Relaxed structures from a DFT study of these cases:
- Sn on Ga's site with added H near the interface of amorphous SiO2 on amorphous InGaZnO4
- Sn on Ga's site near the interface of amorphous SiO2 on amorphous InGaZnO4

They can include metastable forms and reference structures, such as a clean host or a free molecule. Learned potentials proposed many of the starting structures, and made any amorphous part.

A periodic cell (Ga19HIn20O150Si35SnZn20, charge +2), relaxed in r2SCAN:
246
Lattice="11 0 0 0 11 0 0 0 26.3236" pbc="T T T"
Si 9.316 10.089 0.117
O 4.714 10.268 0.114
O 7.622 9.968 0.199
O 6.714 1.888 0.415
O 9.771 0.546 0.511
O 1.541 7.46 0.508
Zn 8.836 2.146 0.565
O 4.635 3.741 0.57
Zn 0.439 5.774 0.555
Ga 6.266 0.151 0.719
O 2.123 2.499 0.712
O 2.051 10.398 0.805
In 5.395 5.796 0.899
O 9.533 6.008 0.981
O 6.613 7.481 1.16
O 10.001 9.024 1.167
Zn 3 3.869 1.927
In 8.613 7.569 1.856
Ga 0.901 8.728 1.857
In 1.846 0.997 2.164
O 9.072 3.215 2.165
O 1.062 4.733 2.192
O 6.03 10.807 2.494
Zn 4.576 9.393 2.614
O 4.29 5.418 2.665
O 2.695 8.458 2.812
Ga 10.699 3.613 2.858
O 10.967 7.479 3.08
O 0.696 10.248 3.141
O 6.018 2.856 3.19
O 3.473 10.939 3.306
O 0.492 2.047 3.403
Zn 7.861 2.458 3.402
O 3.155 2.551 3.414
O 8.159 8.556 3.647
Zn 3.654 7 3.714
Ga 5.534 4.523 3.763
Zn 7.391 10.296 3.825
O 7.001 5.637 3.888
Zn 0.812 5.912 3.859
In 5.001 1.22 3.967
Ga 2.226 9.833 4.121
O 8.531 0.837 4.231
O 5.117 8.256 4.221
O 10.351 4.528 4.507
In 10.608 0.597 4.649
Zn 6.824 7.429 4.768
In 9.96 8.174 4.762
O 2.405 6.153 4.949
Ga 2.487 2.201 5.101
In 8.393 4.95 5.323
O 6.172 10.934 5.282
O 1.704 0.551 5.395
O 4.755 4.608 5.44
O 7.27 3.186 5.658
O 2.62 9.021 5.693
O 8.575 6.971 5.845
O 10.465 9.847 5.789
O 4.199 1.887 5.878
Zn 5.024 9.363 5.9
O 0.201 7.017 6.111
Ga 3.116 4.939 6.244
In 7.853 1.201 6.349
O 10.041 1.819 6.336
O 1.808 3.541 6.251
Zn 10.799 3.61 6.305
Ga 1.925 7.512 6.49
Ga 5.624 3.519 6.706
O 6.158 7.966 6.894
In 1.926 10.473 7.226
O 9.38 4.775 7.296
O 3.174 6.411 7.408
Ga 10.002 6.603 7.473
O 4.236 10.142 7.538
Ga 4.453 0.971 7.579
O 6.064 1.854 7.627
O 8.043 10.478 7.606
Zn 9.95 9.825 7.653
O 6.432 4.933 7.765
Ga 7.512 8.728 7.838
O 3.917 3.878 7.852
Zn 5.206 6.6 7.957
O 2.71 1.218 8.209
O 1.611 8.587 8.175
O 9.193 8.067 8.303
Zn 10.285 1.622 8.354
Ga 2.328 2.99 8.393
O 8.422 2.239 8.473
O 0.262 10.951 8.472
Ga 7.912 4.056 8.571
O 0.505 3.192 8.738
O 0.418 6.101 8.72
Ga 6.776 1.512 9.397
In 2.285 6.959 9.41
O 4.362 7.634 9.486
Ga 10.826 4.65 9.644
O 5.013 0.688 9.703
Zn 4.791 4.055 9.726
O 6.876 8.899 9.709
In 4.622 9.636 9.671
O 8.976 4.896 9.91
O 6.602 3.353 9.995
Zn 0.906 9.636 9.98
H 6.691 7.964 10.059
O 3.085 3.037 10.2
O 3.543 5.539 10.558
O 6.405 6.5 10.648
O 2.78 10.136 10.725
O 7.606 0.653 10.806
In 3.114 1.14 10.945
O 10.344 10.358 10.908
In 8.403 9.72 11.038
O 1.411 7.994 11.106
O 0.553 4.961 11.319
Sn 8.039 5.805 11.412
Ga 4.73 6.732 11.399
O 9.721 2.487 11.478
Zn 2.401 4.253 11.534
O 9.123 7.391 11.751
Ga 10.595 0.903 11.915
In 7.705 2.479 11.932
O 1.268 1.671 11.99
O 4.717 8.516 12.056
O 5.679 2.445 12.421
In 0.255 6.896 12.445
Zn 10.672 3.773 12.621
O 7.572 4.481 12.737
In 2.702 9.01 12.755
O 7.612 9.454 12.935
O 3.576 0.973 13.018
O 4.566 5.668 13.094
O 2.224 6.871 13.417
O 9.894 0.02 13.457
O 2.432 4.158 13.465
Si 5.051 1.423 13.554
O 10.188 5.475 13.606
Ga 5.74 9.135 13.558
O 5.926 0.062 13.687
Zn 8.606 7.968 13.721
O 10.513 8.387 13.795
O 1.378 10.26 13.776
Si 3.113 5.599 13.925
In 1.919 1.957 14.031
In 5.832 4.098 14.012
Zn 7.879 0.116 14.07
O 8.187 2.039 14.097
O 10.847 2.638 14.159
Si 10.866 9.915 14.208
O 6.615 7.647 14.345
O 4.062 9.171 14.535
O 4.936 2.404 14.812
Si 9.463 2.533 15.013
Si 9.758 5.436 15.181
O 8.642 6.634 15.385
O 9.087 4.02 15.538
O 3.45 5.603 15.499
O 6.383 5.213 15.563
Si 6.975 6.669 15.61
O 10.399 10.05 15.766
O 2.062 1.995 16.005
O 0.048 5.688 16.097
Si 4.039 9.651 16.109
O 9.729 1.561 16.269
O 5.387 10.531 16.278
O 7.896 10.78 16.384
O 2.734 10.499 16.501
Si 9.507 0.021 16.699
Si 3.585 5.082 17.043
O 6.622 7.382 17.005
O 4.382 3.699 17.07
O 4.195 8.42 17.122
Si 6.504 0.154 17.24
Si 2.44 0.97 17.168
O 6.286 1.747 17.385
O 2.076 4.935 17.621
Si 0.566 5.514 17.621
Si 5.255 7.467 17.887
O 3.762 1.382 18.029
Si 4.941 2.489 17.96
O 4.463 6.071 17.983
O 1.222 0.868 18.222
O 9.847 10.764 18.237
O 0.561 7.003 18.259
O 10.562 4.554 18.456
O 6.518 10.484 18.706
Si 10.88 0.71 19.085
O 10.052 2.085 19.279
O 5.767 8.043 19.317
O 5.35 3.062 19.423
O 2.603 8.096 19.582
Si 10.325 3.598 19.745
Si 1.148 7.389 19.705
Si 5.891 9.572 19.892
O 4.359 9.942 20.284
O 3.123 4.028 20.402
O 0.238 0.054 20.503
O 0.166 8.419 20.472
O 0.653 3.523 20.65
O 1.324 6.035 20.558
Si 4.698 3.844 20.666
O 9.107 4.147 20.686
Si 3.336 8.822 20.841
O 5.28 5.348 20.866
Si 1.772 4.58 21.07
Si 0.611 9.728 21.334
O 6.732 9.75 21.25
O 4.053 7.655 21.729
O 2.191 9.596 21.679
O 4.932 3.004 22.027
Si 5.015 6.398 22.067
Si 8.811 3.972 22.268
O 6.474 6.961 22.436
O 7.519 3.048 22.514
O 1.923 4.694 22.67
O 10.849 9.785 22.737
O 6.078 0.829 22.842
Si 6.76 10.364 22.77
O 8.899 8.035 22.871
Si 6.096 2.425 22.98
O 10.149 3.412 22.982
O 8.535 5.403 23.052
O 8.342 10.605 23.082
Si 7.847 6.882 23.237
O 4.369 5.556 23.327
Si 9.441 9.477 23.415
Si 2.919 5.036 23.878
O 6.087 9.389 23.852
O 5.77 2.865 24.515
Si 10.56 3.409 24.552
O 2.348 6.313 24.719
O 0.725 2.317 24.797
O 2.962 3.672 24.777
O 7.565 6.92 24.849
O 9.696 9.456 25.004
O 2.981 0.897 25.143
O 2.819 9.063 25.07
O 10.896 4.893 25.167
O 9.118 3.139 25.296
Si 2.231 2.348 25.411
In 8.699 5.243 25.604
In 6.175 8.444 25.627
Si 2.739 7.547 25.691
Si 3.123 10.445 25.899
Si 5.939 3.2 26.083
O 4.295 7.267 26.174
O 6.873 4.536 26.317

A periodic cell (Ga19HIn20O150Si35SnZn20, charge +2), relaxed in r2SCAN:
246
Lattice="11 0 0 0 11 0 0 0 26.3236" pbc="T T T"
O 6.875 4.54 0.013
Si 9.318 10.086 0.116
O 4.722 10.279 0.12
O 7.623 9.966 0.188
O 6.715 1.89 0.418
O 9.766 0.551 0.484
O 1.55 7.468 0.515
Zn 8.834 2.15 0.583
O 4.635 3.747 0.582
Zn 0.441 5.787 0.566
Ga 6.279 0.153 0.728
O 2.139 2.496 0.73
O 2.06 10.399 0.818
In 5.398 5.805 0.903
O 9.534 6.023 0.995
O 6.612 7.496 1.171
O 10.002 9.038 1.186
Zn 3.02 3.87 1.944
In 8.612 7.58 1.877
Ga 0.932 8.739 1.865
In 1.89 0.998 2.189
O 9.085 3.205 2.187
O 1.085 4.73 2.183
O 6.074 10.8 2.506
Zn 4.632 9.384 2.643
O 4.324 5.419 2.677
Ga 10.726 3.6 2.848
O 2.748 8.46 2.815
O 0.012 7.484 3.081
O 6.055 2.852 3.194
O 0.746 10.244 3.16
O 3.519 10.945 3.311
O 0.512 2.035 3.4
O 3.19 2.559 3.443
Zn 7.9 2.438 3.454
Zn 3.709 7.007 3.729
O 8.191 8.534 3.692
Ga 5.573 4.523 3.765
O 7.032 5.649 3.919
Zn 0.857 5.911 3.85
Zn 7.42 10.278 3.851
In 5.043 1.22 3.988
Ga 2.283 9.826 4.128
O 8.588 0.8 4.25
O 5.167 8.254 4.252
O 10.393 4.53 4.487
In 10.669 0.576 4.669
In 10.009 8.167 4.77
O 2.449 6.155 4.943
Zn 6.861 7.423 4.862
Ga 2.556 2.216 5.144
In 8.433 4.929 5.311
O 6.2 10.93 5.293
O 1.773 0.566 5.418
O 4.792 4.594 5.439
O 7.327 3.143 5.636
O 2.696 9.025 5.699
O 10.602 9.809 5.806
O 4.264 1.907 5.925
O 8.649 6.944 5.886
Zn 5.063 9.358 5.94
O 0.246 6.985 6.104
O 10.12 1.82 6.331
O 1.874 3.559 6.289
Zn 10.872 3.606 6.251
Ga 3.174 4.967 6.258
In 7.913 1.168 6.36
Ga 1.96 7.52 6.471
Ga 5.658 3.492 6.696
O 6.217 7.956 6.929
In 1.999 10.478 7.243
O 9.452 4.719 7.254
O 3.207 6.435 7.411
Ga 10.009 6.578 7.44
O 8.18 10.417 7.509
Ga 4.503 0.975 7.644
O 6.13 1.839 7.642
O 4.27 10.15 7.575
O 6.527 4.896 7.705
Zn 10.041 9.751 7.662
O 3.996 3.923 7.897
Zn 5.256 6.625 8.027
Ga 7.515 8.752 7.966
O 1.579 8.59 8.134
O 2.754 1.251 8.258
Zn 10.375 1.619 8.325
Ga 2.412 3.037 8.44
O 9.216 7.999 8.407
O 8.488 2.175 8.461
Ga 7.99 3.989 8.468
O 0.324 10.943 8.483
O 0.391 6.109 8.739
O 0.583 3.182 8.809
Ga 6.812 1.526 9.421
In 2.238 7.014 9.389
O 4.32 7.656 9.51
O 5.046 0.724 9.714
Ga 10.845 4.638 9.651
O 6.861 9.049 9.69
In 4.777 9.629 9.716
Zn 4.891 4.157 9.774
O 8.981 4.873 9.828
O 6.696 3.346 10.002
Zn 0.914 9.712 10.015
O 3.19 3.088 10.249
H 9.304 7.456 10.188
O 6.072 5.991 10.482
O 3.323 5.639 10.615
O 2.838 10.138 10.737
O 7.597 0.734 10.895
In 3.149 1.154 10.908
O 10.277 10.402 10.87
In 8.302 9.786 10.991
O 1.355 8.062 11.117
Sn 7.845 5.743 11.184
O 9.086 7.36 11.16
Ga 4.621 6.765 11.337
O 0.5 4.988 11.353
O 9.719 2.567 11.463
Zn 2.353 4.243 11.547
Ga 10.568 0.96 11.837
O 1.271 1.661 11.95
In 7.703 2.572 11.931
O 4.749 8.498 12.075
O 5.676 2.517 12.437
In 0.301 6.889 12.453
Zn 10.58 3.857 12.649
O 7.603 4.612 12.734
In 2.709 9.053 12.722
O 7.606 9.379 12.927
O 3.579 1.013 13.009
O 4.534 5.696 13.104
O 9.87 0.091 13.405
O 2.208 6.911 13.45
O 2.395 4.19 13.484
O 5.936 0.086 13.629
Si 5.053 1.458 13.55
O 10.114 5.588 13.619
O 10.374 8.427 13.606
Ga 5.727 9.148 13.578
O 1.328 10.222 13.757
Zn 7.874 0.165 13.948
Si 3.093 5.625 13.941
In 1.902 2.002 13.99
In 5.8 4.139 13.991
Zn 8.542 8.097 14.04
O 8.175 2.089 14.075
O 10.838 2.698 14.146
Si 10.796 9.928 14.111
O 6.599 7.748 14.539
O 4.039 9.214 14.52
O 4.956 2.418 14.823
Si 9.457 2.55 14.996
Si 9.733 5.462 15.206
O 9.079 4.034 15.539
O 3.422 5.625 15.518
O 8.618 6.649 15.502
O 6.365 5.213 15.563
Si 6.941 6.661 15.72
O 10.257 9.974 15.66
O 2.063 1.985 15.962
O 0.037 5.697 16.101
Si 4.024 9.669 16.102
O 9.735 1.528 16.209
O 5.354 10.577 16.258
O 7.855 10.785 16.4
O 2.71 10.491 16.518
Si 9.47 10.998 16.651
Si 2.433 0.983 17.147
O 4.382 3.727 17.074
Si 3.544 5.085 17.057
O 4.222 8.426 17.094
Si 6.47 0.171 17.243
O 6.611 7.287 17.154
O 6.28 1.766 17.4
O 2.036 4.884 17.617
Si 0.543 5.502 17.631
Si 5.2 7.463 17.948
O 3.753 1.401 18.006
Si 4.932 2.51 17.962
O 4.362 6.093 18.029
O 1.217 0.912 18.203
O 9.878 10.743 18.171
O 0.568 6.992 18.263
O 10.522 4.554 18.459
O 6.455 10.483 18.703
Si 10.872 0.707 19.048
O 10.028 2.072 19.255
O 5.333 3.073 19.429
O 5.683 8.064 19.373
O 2.588 8.111 19.599
Si 10.297 3.582 19.743
Si 1.143 7.381 19.715
Si 5.841 9.602 19.919
O 4.316 9.98 20.329
O 3.098 3.994 20.416
O 0.22 0.033 20.458
O 0.144 8.397 20.478
O 0.626 3.517 20.645
O 1.329 6.023 20.558
Si 4.678 3.848 20.675
O 9.083 4.12 20.692
O 5.23 5.365 20.86
Si 3.306 8.837 20.869
Si 1.752 4.562 21.079
Si 0.573 9.723 21.324
O 6.707 9.783 21.258
O 2.147 9.595 21.699
O 4.024 7.671 21.756
O 4.934 3.017 22.036
Si 4.986 6.408 22.074
Si 8.801 3.964 22.28
O 6.453 6.956 22.434
O 7.517 3.032 22.534
O 1.903 4.685 22.678
O 10.796 9.809 22.714
Si 6.726 10.369 22.791
O 6.045 0.834 22.873
O 8.87 8.037 22.871
Si 6.085 2.432 23
O 10.144 3.417 22.996
O 8.52 5.403 23.043
O 8.303 10.603 23.124
Si 7.826 6.876 23.237
O 4.348 5.556 23.328
Si 9.411 9.475 23.424
O 6.045 9.376 23.849
Si 2.901 5.038 23.885
O 5.76 2.885 24.528
Si 10.555 3.42 24.568
O 2.336 6.323 24.718
O 0.72 2.329 24.821
O 2.952 3.679 24.791
O 7.547 6.913 24.85
O 9.699 9.434 25.008
O 2.824 9.07 25.076
O 2.976 0.901 25.151
O 10.889 4.908 25.175
O 9.115 3.153 25.314
Si 2.228 2.352 25.429
In 8.697 5.255 25.622
In 6.169 8.45 25.634
Si 2.741 7.552 25.692
Si 3.13 10.45 25.909
Si 5.939 3.206 26.098
O 4.298 7.263 26.166

A periodic cell (Ga19HIn20O150Si35SnZn20, charge +2), relaxed in r2SCAN:
246
Lattice="11 0 0 0 11 0 0 0 26.3236" pbc="T T T"
Si 9.323 10.084 0.115
O 4.737 10.275 0.106
O 7.63 9.964 0.199
O 6.73 1.887 0.414
O 9.779 0.547 0.476
O 1.558 7.468 0.507
Zn 8.847 2.145 0.564
O 4.652 3.737 0.58
Zn 0.452 5.787 0.559
Ga 6.283 0.152 0.731
O 2.159 2.494 0.732
O 2.078 10.4 0.816
In 5.408 5.795 0.902
O 9.544 6.02 0.983
O 6.618 7.486 1.162
O 10.013 9.036 1.18
In 8.618 7.577 1.861
Ga 0.932 8.734 1.861
Zn 3.022 3.868 1.952
In 1.897 0.995 2.188
O 9.086 3.216 2.161
O 1.089 4.73 2.176
O 6.063 10.804 2.506
O 4.316 5.41 2.671
Zn 4.629 9.385 2.651
Ga 10.728 3.6 2.832
O 2.746 8.458 2.812
O 0.007 7.483 3.071
O 6.043 2.841 3.2
O 0.743 10.241 3.158
O 3.514 10.943 3.327
O 0.502 2.028 3.372
Zn 7.89 2.435 3.403
O 3.183 2.559 3.462
Zn 3.701 7 3.723
O 8.177 8.541 3.661
Ga 5.561 4.514 3.767
Zn 0.846 5.912 3.847
Zn 7.422 10.284 3.841
O 7.021 5.634 3.888
In 5.038 1.215 4.01
Ga 2.274 9.818 4.126
O 8.571 0.823 4.235
O 5.157 8.248 4.252
O 10.396 4.522 4.473
In 10.657 0.591 4.654
Zn 6.857 7.415 4.831
In 9.988 8.171 4.753
O 2.439 6.149 4.936
Ga 2.554 2.207 5.163
In 8.433 4.916 5.28
O 6.206 10.923 5.296
O 1.749 0.568 5.436
O 4.79 4.593 5.448
O 7.308 3.16 5.656
O 2.671 9.025 5.7
O 8.626 6.924 5.829
O 10.482 9.842 5.783
Zn 5.062 9.358 5.942
O 4.253 1.89 5.951
O 0.229 7 6.081
O 10.107 1.837 6.316
O 1.869 3.557 6.303
Zn 10.865 3.624 6.254
Ga 3.165 4.97 6.252
In 7.906 1.182 6.351
Ga 1.94 7.52 6.472
Ga 5.654 3.5 6.717
O 6.208 7.964 6.921
O 9.439 4.732 7.244
In 2.014 10.484 7.259
O 3.193 6.439 7.402
Ga 9.992 6.598 7.426
O 4.258 10.145 7.579
O 8.096 10.495 7.624
Ga 4.521 0.965 7.681
O 6.136 1.85 7.653
Zn 9.99 9.801 7.654
O 6.497 4.894 7.768
O 3.995 3.933 7.903
Zn 5.226 6.632 7.998
Ga 7.497 8.765 7.966
O 1.572 8.595 8.135
O 2.764 1.261 8.314
Zn 10.39 1.639 8.309
O 9.205 8.053 8.293
Ga 2.413 3.063 8.445
O 8.514 2.196 8.465
Ga 7.989 3.995 8.484
O 0.318 10.954 8.46
O 0.395 6.114 8.698
O 0.584 3.199 8.822
Ga 6.877 1.47 9.406
In 2.22 7.024 9.393
O 4.329 7.632 9.503
Ga 10.832 4.671 9.639
O 5.08 0.683 9.707
O 6.87 8.916 9.731
Zn 4.941 4.121 9.77
O 8.963 4.952 9.808
In 4.788 9.598 9.75
O 6.719 3.28 10.03
Zn 0.882 9.684 9.986
O 3.211 3.104 10.26
O 3.262 5.671 10.632
O 6.01 5.867 10.569
O 2.815 10.114 10.705
In 3.082 1.137 10.814
O 7.628 0.693 10.908
O 10.269 10.379 10.854
In 8.325 9.7 10.996
Sn 7.859 5.983 11.061
O 1.325 8.066 11.126
O 0.484 5 11.337
Ga 4.582 6.753 11.351
O 9.701 2.58 11.495
Zn 2.367 4.247 11.561
O 8.98 7.421 11.706
Ga 10.503 0.939 11.815
O 1.221 1.636 11.922
In 7.684 2.57 11.93
O 4.724 8.503 12.055
In 0.193 6.901 12.419
O 5.697 2.609 12.572
O 7.669 4.729 12.649
Zn 10.787 3.761 12.655
In 2.666 9.048 12.712
O 3.574 0.984 12.892
O 7.574 9.477 12.95
O 4.441 5.7 13.119
H 8.459 4.902 13.209
O 9.863 0.072 13.412
Si 4.995 1.445 13.539
O 2.289 4.223 13.485
O 2.115 6.953 13.481
O 10.1 5.487 13.636
Ga 5.727 9.158 13.555
O 5.903 0.113 13.654
Zn 8.547 7.975 13.709
O 10.45 8.429 13.717
O 1.339 10.32 13.784
Si 2.982 5.65 13.936
Zn 7.862 0.185 13.968
In 1.837 1.712 13.991
O 8.177 2.113 14.089
O 10.849 2.627 14.177
In 5.501 4.11 14.159
Si 10.804 9.949 14.161
O 6.591 7.656 14.373
O 4.034 9.217 14.501
O 4.717 2.328 14.845
Si 9.462 2.549 15.022
Si 9.762 5.468 15.239
O 8.643 6.664 15.436
O 6.469 5.175 15.495
O 3.42 5.596 15.502
O 9.11 4.039 15.57
Si 6.972 6.665 15.613
O 10.344 10.056 15.721
O 1.994 1.944 15.957
O 0.069 5.719 16.117
Si 4.02 9.656 16.089
O 9.698 1.563 16.27
O 5.369 10.528 16.269
O 7.868 10.782 16.394
O 2.716 10.488 16.509
Si 9.474 0.02 16.686
O 4.404 3.735 17.038
O 6.587 7.316 17.025
Si 2.409 0.969 17.149
Si 3.547 5.086 17.055
O 4.18 8.4 17.072
Si 6.481 0.162 17.231
O 6.261 1.759 17.355
O 2.052 4.889 17.639
Si 0.558 5.508 17.649
Si 4.926 2.505 17.938
Si 5.216 7.465 17.888
O 3.73 1.421 17.992
O 4.399 6.082 18.004
O 1.213 0.872 18.226
O 9.846 10.753 18.217
O 0.576 6.995 18.282
O 10.535 4.554 18.463
O 6.483 10.512 18.707
Si 10.866 0.7 19.078
O 10.039 2.076 19.277
O 5.731 8.069 19.302
O 5.334 3.073 19.401
O 2.605 8.104 19.598
Si 1.159 7.383 19.73
Si 10.311 3.587 19.752
Si 5.872 9.592 19.893
O 4.345 9.964 20.301
O 3.115 3.995 20.415
O 0.22 0.037 20.493
O 0.168 8.402 20.495
O 0.644 3.519 20.645
O 1.347 6.024 20.571
Si 4.696 3.841 20.662
O 9.099 4.134 20.698
O 5.254 5.356 20.849
Si 3.333 8.834 20.859
Si 1.771 4.561 21.083
O 6.728 9.754 21.242
Si 0.601 9.724 21.343
O 4.058 7.667 21.739
O 2.182 9.603 21.692
O 4.961 3.003 22.016
Si 5.01 6.399 22.064
Si 8.82 3.962 22.285
O 6.478 6.943 22.423
O 7.539 3.025 22.534
O 1.92 4.674 22.682
O 10.84 9.789 22.743
O 6.073 0.82 22.849
Si 6.755 10.355 22.77
O 8.897 8.026 22.863
Si 6.106 2.417 22.988
O 10.167 3.414 22.99
O 8.537 5.395 23.058
O 8.336 10.594 23.088
Si 7.845 6.873 23.236
O 4.366 5.55 23.317
Si 9.434 9.464 23.419
O 6.083 9.367 23.838
Si 2.919 5.037 23.884
O 5.77 2.862 24.517
Si 10.576 3.419 24.563
O 2.353 6.326 24.708
O 0.741 2.33 24.821
O 2.973 3.682 24.795
O 7.562 6.919 24.847
O 9.691 9.427 25.007
O 2.993 0.902 25.149
O 2.836 9.07 25.072
O 10.908 4.907 25.169
O 9.133 3.151 25.302
Si 2.248 2.353 25.43
In 8.709 5.251 25.611
In 6.178 8.449 25.631
Si 2.752 7.552 25.688
Si 3.143 10.45 25.905
Si 5.95 3.199 26.086
O 4.308 7.26 26.165
O 6.883 4.537 26.311

A periodic cell (Ga19HIn20O150Si35SnZn20, charge +2), relaxed in r2SCAN:
246
Lattice="11 0 0 0 11 0 0 0 26.3236" pbc="T T T"
Si 9.335 10.077 0.119
O 4.744 10.258 0.119
O 7.64 9.942 0.194
O 6.744 1.872 0.404
O 9.776 0.538 0.508
O 1.567 7.447 0.492
Zn 8.855 2.144 0.588
O 4.665 3.71 0.579
Zn 0.445 5.772 0.586
Ga 6.302 0.138 0.729
O 2.172 2.479 0.744
O 2.076 10.38 0.816
In 5.405 5.775 0.869
O 9.531 6.01 0.979
O 6.586 7.488 1.161
O 10.021 9.019 1.177
In 8.591 7.576 1.821
Ga 0.962 8.715 1.842
Zn 3.036 3.848 1.961
In 1.916 0.975 2.195
O 9.097 3.199 2.196
O 1.095 4.703 2.193
O 6.098 10.787 2.506
Zn 4.675 9.357 2.628
O 4.343 5.384 2.655
O 2.8 8.435 2.784
Ga 10.747 3.565 2.857
O 0.069 7.449 3.04
O 6.075 2.807 3.195
O 0.776 10.2 3.17
O 3.546 10.927 3.305
O 0.517 1.989 3.383
Zn 7.919 2.389 3.44
O 3.204 2.542 3.476
O 8.202 8.512 3.649
Ga 5.586 4.483 3.746
Zn 3.756 6.982 3.702
Zn 7.443 10.253 3.847
O 7.041 5.607 3.901
Zn 0.876 5.883 3.87
In 5.065 1.189 4.012
Ga 2.328 9.781 4.104
O 5.205 8.23 4.242
O 8.614 0.771 4.253
O 10.424 4.472 4.512
In 10.698 0.547 4.68
In 10.037 8.164 4.686
Zn 6.891 7.389 4.838
O 2.503 6.124 4.916
Ga 2.595 2.186 5.181
In 8.447 4.868 5.278
O 6.231 10.894 5.302
O 1.789 0.548 5.445
O 4.813 4.543 5.424
O 7.345 3.102 5.648
O 2.764 9.008 5.676
O 8.7 6.885 5.789
O 10.56 9.777 5.792
Zn 5.08 9.333 5.949
O 4.299 1.869 5.965
O 0.296 6.951 5.99
Ga 3.21 4.95 6.245
O 10.134 1.783 6.345
O 1.907 3.54 6.32
Zn 10.888 3.565 6.283
In 7.938 1.126 6.363
Ga 2.001 7.498 6.42
Ga 5.675 3.46 6.699
O 6.249 7.942 6.92
O 9.452 4.703 7.284
Ga 10.039 6.572 7.3
In 2.054 10.455 7.26
O 3.227 6.414 7.393
O 4.286 10.129 7.603
O 8.206 10.419 7.584
Ga 4.548 0.95 7.715
O 6.186 1.814 7.662
O 6.531 4.896 7.691
Zn 10.071 9.684 7.668
O 4.05 3.908 7.906
Zn 5.228 6.642 8.005
O 1.549 8.549 8.029
Ga 7.524 8.74 7.99
O 2.779 1.248 8.302
Zn 10.393 1.569 8.34
O 9.2 7.912 8.322
Ga 2.451 3.046 8.428
O 8.552 2.215 8.501
Ga 7.968 3.999 8.47
O 0.351 10.902 8.476
O 0.387 6.093 8.654
O 0.602 3.163 8.795
Ga 6.89 1.505 9.434
H 9.036 6.171 9.407
In 2.191 7.074 9.369
O 4.308 7.654 9.494
Ga 10.911 4.641 9.608
O 5.076 0.719 9.72
O 6.876 8.987 9.726
Zn 4.955 4.118 9.796
O 8.902 5.27 9.805
In 4.797 9.615 9.79
O 6.784 3.35 9.999
Zn 0.875 9.783 10.079
O 3.215 3.134 10.253
O 3.158 5.72 10.641
O 5.959 5.886 10.566
O 2.815 10.154 10.726
O 7.611 0.703 10.918
In 3.105 1.177 10.874
O 10.227 10.466 10.854
O 1.277 8.111 11.091
In 8.307 9.716 11.058
O 0.424 5.011 11.319
Ga 4.513 6.762 11.344
O 9.654 2.645 11.442
Sn 7.69 5.872 11.434
Zn 2.3 4.252 11.546
O 8.86 7.392 11.741
Ga 10.494 1.019 11.839
O 1.212 1.716 11.897
In 7.654 2.535 11.993
O 4.704 8.525 12.038
O 5.61 2.527 12.413
In 0.196 6.941 12.422
Zn 10.558 3.883 12.666
In 2.657 9.076 12.739
O 7.54 4.544 12.813
O 3.506 1.026 12.968
O 7.569 9.502 13.013
O 4.445 5.683 13.085
O 9.84 0.127 13.403
O 2.14 6.943 13.421
Si 4.974 1.472 13.522
O 2.287 4.212 13.477
O 5.848 0.114 13.641
O 10.155 5.572 13.647
Ga 5.703 9.161 13.555
Zn 8.539 7.975 13.738
O 10.423 8.477 13.676
O 1.316 10.331 13.741
Si 3.001 5.642 13.92
In 1.829 1.962 13.974
In 5.707 4.148 14.026
Zn 7.807 0.173 14.069
O 8.119 2.091 14.129
O 10.775 2.675 14.134
Si 10.788 9.995 14.13
O 6.532 7.598 14.284
O 4.018 9.201 14.513
O 4.845 2.428 14.797
Si 9.414 2.576 15.024
Si 9.712 5.497 15.214
O 8.577 6.682 15.41
O 3.367 5.639 15.493
O 9.062 4.067 15.552
O 6.339 5.215 15.58
Si 6.902 6.683 15.593
O 10.323 10.084 15.694
O 2.001 2.038 15.952
O 10.99 5.751 16.141
Si 3.986 9.689 16.087
O 9.692 1.594 16.268
O 5.355 10.537 16.259
O 7.853 10.812 16.375
O 2.689 10.555 16.45
Si 9.467 0.046 16.671
O 4.349 3.744 17.048
Si 3.525 5.11 17.032
O 6.525 7.442 16.955
Si 2.392 1.024 17.119
O 4.103 8.466 17.118
Si 6.461 0.179 17.225
O 6.241 1.773 17.347
O 2.027 4.929 17.625
Si 0.524 5.527 17.651
Si 4.904 2.524 17.928
Si 5.175 7.512 17.865
O 3.716 1.427 17.983
O 4.392 6.112 17.966
O 1.184 0.915 18.184
O 9.834 10.767 18.2
O 0.545 7.004 18.308
O 10.524 4.554 18.475
O 6.471 10.523 18.698
Si 10.859 0.712 19.061
O 10.018 2.075 19.292
O 5.719 8.076 19.288
O 5.332 3.08 19.391
O 2.597 8.091 19.622
Si 10.306 3.586 19.759
Si 1.146 7.377 19.751
Si 5.864 9.596 19.884
O 4.34 9.963 20.308
O 3.114 4.003 20.4
O 0.245 0.033 20.459
O 0.161 8.399 20.521
O 0.645 3.504 20.645
Si 4.695 3.85 20.649
O 1.328 6.018 20.594
O 9.105 4.142 20.718
O 5.251 5.365 20.843
Si 3.331 8.832 20.871
Si 1.768 4.55 21.08
O 6.729 9.746 21.231
Si 0.605 9.734 21.339
O 2.181 9.604 21.705
O 4.067 7.673 21.756
O 4.962 3.014 22.006
Si 5.015 6.398 22.066
Si 8.827 3.961 22.301
O 6.489 6.932 22.43
O 7.54 3.033 22.548
O 1.931 4.638 22.679
O 10.828 9.828 22.73
O 6.068 0.821 22.815
Si 6.745 10.353 22.756
O 8.905 8.03 22.874
Si 6.102 2.415 22.975
O 10.172 3.406 23.007
O 8.551 5.394 23.087
O 8.321 10.592 23.097
Si 7.854 6.877 23.246
O 4.373 5.541 23.317
Si 9.436 9.477 23.419
O 6.062 9.375 23.828
Si 2.924 5.024 23.877
O 5.761 2.836 24.511
Si 10.588 3.403 24.578
O 2.345 6.322 24.677
O 0.753 2.314 24.832
O 2.978 3.68 24.808
O 7.568 6.928 24.857
O 9.713 9.447 25.003
O 2.843 9.062 25.068
O 3.007 0.893 25.161
O 10.92 4.891 25.187
O 9.146 3.133 25.318
Si 2.261 2.345 25.44
In 8.718 5.238 25.595
In 6.163 8.446 25.614
Si 2.752 7.536 25.665
Si 3.15 10.436 25.908
Si 5.958 3.178 26.074
O 4.308 7.236 26.132
O 6.885 4.524 26.286
